Relaxed structures from a DFT study of these cases:
- an inhibitor layer of phenylphosphonic acid (bound by PhPO3H2 → PC6H6O3* + ½ H2) on bare Mo(110)
- a full inhibitor layer of phenylphosphonic acid (bound by PhPO3H2 → PC6H6O3* + ½ H2) on bare Mo(110)

They can include metastable forms and reference structures, such as a clean host or a free molecule. Learned potentials proposed many of the starting structures, and made any amorphous part.

A slab (C12H12Mo88O6P2), relaxed in r2SCAN+rVV10 with the first 44 atoms held:
120
Lattice="12.9631 0 0 -6.1003 11.8623 0 0 0 27.5" pbc="T T F"
Mo 6.482 0 6
Mo 9.15 0.539 6
Mo 11.819 1.078 6
Mo 1.525 1.618 6
Mo 4.194 2.157 6
Mo 6.863 2.696 6
Mo 9.532 3.235 6
Mo -0.762 3.774 6
Mo 1.906 4.314 6
Mo 4.575 4.853 6
Mo 7.244 5.392 6
Mo -3.05 5.931 6
Mo -0.381 6.47 6
Mo 2.288 7.01 6
Mo 4.957 7.549 6
Mo 7.625 8.088 6
Mo -2.669 8.627 6
Mo 0 9.166 6
Mo 2.669 9.706 6
Mo 5.338 10.245 6
Mo -4.957 10.784 6
Mo -2.288 11.323 6
Mo 0 0 8.223
Mo 2.669 0.539 8.223
Mo 5.338 1.078 8.223
Mo 8.007 1.618 8.223
Mo 10.676 2.157 8.223
Mo 0.381 2.696 8.223
Mo 3.05 3.235 8.223
Mo 5.719 3.774 8.223
Mo 8.388 4.314 8.223
Mo -1.906 4.853 8.223
Mo 0.763 5.392 8.223
Mo 3.431 5.931 8.223
Mo 6.1 6.47 8.223
Mo 8.769 7.01 8.223
Mo -1.525 7.549 8.223
Mo 1.144 8.088 8.223
Mo 3.813 8.627 8.223
Mo 6.482 9.166 8.223
Mo -3.813 9.706 8.223
Mo -1.144 10.245 8.223
Mo 1.525 10.784 8.223
Mo 4.194 11.323 8.223
Mo 1.524 1.619 10.44
Mo 6.865 2.69 10.432
Mo -0.769 3.769 10.446
Mo 4.583 4.862 10.426
Mo -3.036 5.934 10.435
Mo 2.296 7.018 10.437
Mo 0.01 9.154 10.417
Mo 5.334 10.261 10.423
Mo 9.139 0.541 10.455
Mo 11.818 1.081 10.461
Mo 4.197 2.151 10.488
Mo 9.532 3.242 10.464
Mo 1.911 4.318 10.477
Mo 7.265 5.394 10.458
Mo -0.359 6.463 10.463
Mo 4.954 7.575 10.466
Mo 7.618 8.078 10.48
Mo -2.678 8.613 10.468
Mo 2.67 9.697 10.473
Mo -4.959 10.772 10.48
Mo -2.293 11.325 10.477
Mo 0.371 11.86 10.457
Mo 12.917 0.047 12.539
Mo 5.36 1.133 12.64
Mo 7.969 1.617 12.572
Mo 10.667 2.178 12.588
Mo 0.36 2.705 12.607
Mo 2.992 3.209 12.576
Mo 8.407 4.335 12.559
Mo -1.9 4.831 12.599
Mo 0.739 5.335 12.558
Mo 6.121 6.486 12.648
Mo -1.533 7.505 12.615
Mo 3.882 8.664 12.553
Mo -3.872 9.738 12.598
Mo -1.098 10.2 12.602
Mo 1.563 10.79 12.644
Mo 4.167 11.357 12.592
Mo 2.677 0.555 12.688
Mo 5.714 3.779 12.678
Mo 3.454 5.927 12.668
Mo 1.165 8.059 12.694
Mo 6.479 9.222 12.747
Mo 8.81 7.063 12.751
O -3.67 10.929 14.522
O 4.202 0.865 14.572
C 4.098 4.266 14.619
C 6.458 4.992 14.729
C 4.609 6.686 14.742
C -1.395 8.749 14.693
C 0.311 10.573 14.71
C 5.495 3.934 14.849
C 3.642 5.631 14.842
C 6.049 6.399 14.812
O 8.582 7.229 14.836
C -0.322 7.775 14.765
O 6.657 9.014 14.834
C 1.359 9.583 14.791
C -1.081 10.164 14.804
H 3.377 3.485 14.903
C 1.046 8.188 14.915
H 7.481 4.774 15.045
H -2.377 8.432 15.037
H -0.576 6.784 15.126
H 4.309 7.681 15.08
P -2.311 11.345 15.127
H 0.547 11.577 15.05
H 2.326 9.906 15.161
H 5.761 3.006 15.338
P 7.183 7.649 15.297
H 2.704 5.792 15.357
H 1.738 7.544 15.439
O -2.499 11.474 16.7
H 2.881 0.205 16.949
O 7.276 7.753 16.891
H 6.979 8.615 17.202
